Relaxed surfaces of ReNi (P4/mmm)

Miller indices refer to the conventional cell with roughly a = 2.6 Å, c = 3.8 Å. A slab's termination, or an adsorbate's site, needn't be the most stable one. Unless it was free, the lattice is the bulk crystal's, which may come from another functional.

A (101) slab (10 Ni and 10 Re atoms, net moment 2.1 μB), relaxed in r2SCAN:
20
Lattice="4.5871 0 0 0 5.1469 0 0 0 23.0413" pbc="T T F"
Re 3.177 0 7.316
Ni 0.893 1.287 7.313
Re 3.177 2.573 7.316
Ni 0.893 3.86 7.313
Re 1.707 0 9.341
Re 1.707 2.573 9.341
Ni 4.004 1.287 9.406
Ni 4.004 3.86 9.406
Re 0.256 0 11.521
Ni 2.549 1.287 11.521
Re 0.256 2.573 11.521
Ni 2.549 3.86 11.521
Ni 1.095 1.287 13.635
Ni 1.095 3.86 13.635
Re 3.392 0 13.7
Re 3.392 2.573 13.7
Re 1.922 0 15.726
Ni 4.206 1.287 15.729
Re 1.922 2.573 15.726
Ni 4.206 3.86 15.729

A (100) slab (16 Ni and 16 Re atoms, net moment 3.4 μB), relaxed in r2SCAN:
32
Lattice="5.1469 0 0 0 7.5944 0 0 0 24.8139" pbc="T T F"
Re 0 0 7.405
Re 2.573 0 7.405
Ni 1.287 1.85 8.606
Ni 3.86 1.85 8.606
Ni 1.287 5.744 8.606
Ni 3.86 5.744 8.606
Re 0 3.797 9.722
Re 2.573 3.797 9.722
Re 0 0 9.82
Re 2.573 0 9.82
Ni 1.287 1.798 11.18
Ni 3.86 1.798 11.18
Ni 1.287 5.796 11.18
Ni 3.86 5.796 11.18
Re 0 3.797 12.225
Re 2.573 3.797 12.225
Re 0 0 12.589
Re 2.573 0 12.589
Ni 1.287 1.999 13.634
Ni 3.86 1.999 13.634
Ni 1.287 5.596 13.634
Ni 3.86 5.596 13.634
Re 0 3.797 14.994
Re 2.573 3.797 14.994
Re 0 0 15.092
Re 2.573 0 15.092
Ni 1.287 1.947 16.208
Ni 3.86 1.947 16.208
Ni 1.287 5.647 16.208
Ni 3.86 5.647 16.208
Re 0 3.797 17.409
Re 2.573 3.797 17.409

A (201) slab (36 Ni and 36 Re atoms, net moment 10.7 μB), relaxed in r2SCAN:
72
Lattice="5.1469 0 0 0 16.0372 0 0 0 25.488" pbc="T T F"
Re 0 15.936 7.354
Re 2.573 15.936 7.354
Ni 1.287 5.744 8.04
Ni 3.86 5.744 8.04
Ni 1.287 13.839 7.955
Ni 3.86 13.839 7.955
Re 0 11.627 8.513
Re 2.573 11.627 8.513
Re 0 3.624 8.575
Re 2.573 3.624 8.575
Ni 1.287 1.425 8.92
Ni 3.86 1.425 8.92
Ni 1.287 9.431 9.117
Ni 3.86 9.431 9.117
Re 0 7.23 9.629
Re 2.573 7.23 9.629
Re 0 15.228 9.687
Re 2.573 15.228 9.687
Ni 1.287 13.018 10.339
Ni 3.86 13.018 10.339
Ni 1.287 4.952 10.364
Ni 3.86 4.952 10.364
Re 0 2.736 10.885
Re 2.573 2.736 10.885
Re 0 10.794 10.857
Re 2.573 10.794 10.857
Ni 1.287 8.61 11.542
Ni 3.86 8.61 11.542
Ni 1.287 0.555 11.569
Ni 3.86 0.555 11.569
Re 0 6.424 12.049
Re 2.573 6.424 12.049
Re 0 14.384 12.155
Re 2.573 14.384 12.155
Ni 1.287 4.156 12.744
Ni 3.86 4.156 12.744
Ni 1.287 12.174 12.744
Ni 3.86 12.174 12.744
Re 0 9.964 13.333
Re 2.573 9.964 13.333
Re 0 1.887 13.439
Re 2.573 1.887 13.439
Ni 1.287 7.756 13.919
Ni 3.86 7.756 13.919
Ni 1.287 15.739 13.946
Ni 3.86 15.739 13.946
Re 0 5.575 14.603
Re 2.573 5.575 14.603
Re 0 13.554 14.631
Re 2.573 13.554 14.631
Ni 1.287 3.359 15.124
Ni 3.86 3.359 15.124
Ni 1.287 11.331 15.149
Ni 3.86 11.331 15.149
Re 0 9.12 15.801
Re 2.573 9.12 15.801
Re 0 1.081 15.859
Re 2.573 1.081 15.859
Ni 1.287 14.918 16.371
Ni 3.86 14.918 16.371
Ni 1.287 6.886 16.568
Ni 3.86 6.886 16.568
Re 0 4.687 16.913
Re 2.573 4.687 16.913
Re 0 12.722 16.975
Re 2.573 12.722 16.975
Ni 1.287 2.567 17.448
Ni 3.86 2.567 17.448
Ni 1.287 10.51 17.533
Ni 3.86 10.51 17.533
Re 0 8.412 18.134
Re 2.573 8.412 18.134

A (001) slab (12 Ni and 12 Re atoms, net moment 2 μB), relaxed in r2SCAN:
24
Lattice="5.1469 0 0 0 5.1469 0 0 0 25.9117" pbc="T T F"
Ni 3.86 1.287 7.517
Ni 3.86 3.86 7.517
Re 0.075 0 9.153
Re 2.498 0 9.153
Re 0.075 2.573 9.153
Re 2.498 2.573 9.153
Ni 3.86 1.287 11.01
Ni 3.86 3.86 11.01
Ni 1.287 1.287 11.119
Ni 1.287 3.86 11.119
Re 2.605 0 12.956
Re 5.116 0 12.956
Re 2.605 2.573 12.956
Re 5.116 2.573 12.956
Ni 1.287 1.287 14.793
Ni 1.287 3.86 14.793
Ni 3.86 1.287 14.902
Ni 3.86 3.86 14.902
Re 0.075 0 16.759
Re 2.498 0 16.759
Re 0.075 2.573 16.759
Re 2.498 2.573 16.759
Ni 3.86 1.287 18.394
Ni 3.86 3.86 18.394
